Relaxed structures from a DFT study of the recoil ejection of Cl from the surface of Si(100)-(2×1), with one Cl on each dimer atom

They can include metastable forms, forms that only their symmetry keeps from distorting, and reference structures, such as a clean host or a free molecule. Many lattices were held, and may come from another functional. Learned potentials proposed many of the starting structures, and made any amorphous part.

A slab (8 Cl, 16 H and 56 Si atoms), relaxed in r2SCAN with the first 32 atoms held:
80
Lattice="10.8715 0 0 0 10.8715 0 0 0 24.9" pbc="T T F"
H 0.805 0.805 2.004
H 6.24 0.804 2
H 1.913 1.913 2.004
H 7.35 1.914 2
H 3.523 3.523 2.004
H 8.958 3.522 2
H 4.63 4.63 2.004
H 10.068 4.632 2
H 0.804 6.24 2
H 6.241 6.241 2.004
H 1.914 7.35 2
H 7.348 7.348 2.004
H 3.522 8.958 2
H 8.959 8.959 2.004
H 4.632 10.068 2
H 10.066 10.066 2.004
Si 0 0 2.927
Si 5.436 0 2.927
Si 2.718 2.718 2.927
Si 8.154 2.718 2.927
Si 0 5.436 2.927
Si 5.436 5.436 2.927
Si 2.718 8.154 2.927
Si 8.154 8.154 2.927
Si 4.077 1.359 4.286
Si 9.513 1.359 4.286
Si 1.359 4.077 4.286
Si 6.795 4.077 4.286
Si 4.077 6.795 4.286
Si 9.513 6.795 4.286
Si 1.359 9.513 4.286
Si 6.795 9.513 4.286
Si 8.132 0.022 5.643
Si 5.457 2.696 5.643
Si 10.85 2.74 5.643
Si 8.175 5.414 5.643
Si 2.696 5.457 5.643
Si 0.022 8.132 5.643
Si 5.414 8.175 5.643
Si 2.74 10.85 5.643
Si 1.359 1.359 6.923
Si 4.077 4.077 6.922
Si 6.795 6.795 6.923
Si 9.512 9.513 6.923
Si 6.795 1.359 7.078
Si 9.513 4.077 7.078
Si 1.359 6.795 7.078
Si 4.077 9.513 7.078
Si 0 0 8.245
Si 2.718 2.718 8.245
Si 5.436 5.436 8.245
Si 8.154 8.154 8.244
Si 5.436 0 8.475
Si 8.153 2.718 8.474
Si 0 5.436 8.475
Si 2.718 8.153 8.475
Si 9.579 1.294 9.726
Si 4.011 1.424 9.725
Si 1.425 4.011 9.726
Si 6.729 4.142 9.725
Si 4.143 6.729 9.726
Si 9.447 6.86 9.725
Si 6.861 9.447 9.726
Si 1.293 9.578 9.725
Si 2.215 0.503 10.938
Si 0.504 2.214 10.939
Si 4.933 3.221 10.939
Si 3.222 4.932 10.939
Si 7.651 5.939 10.938
Si 5.94 7.65 10.94
Si 10.368 8.657 10.938
Si 8.658 10.368 10.939
Cl 2.713 0.004 12.873
Cl 0.009 2.711 12.874
Cl 5.432 2.723 12.873
Cl 2.725 5.429 12.874
Cl 8.149 5.441 12.873
Cl 5.442 8.145 12.875
Cl 10.866 8.159 12.872
Cl 8.159 10.867 12.873
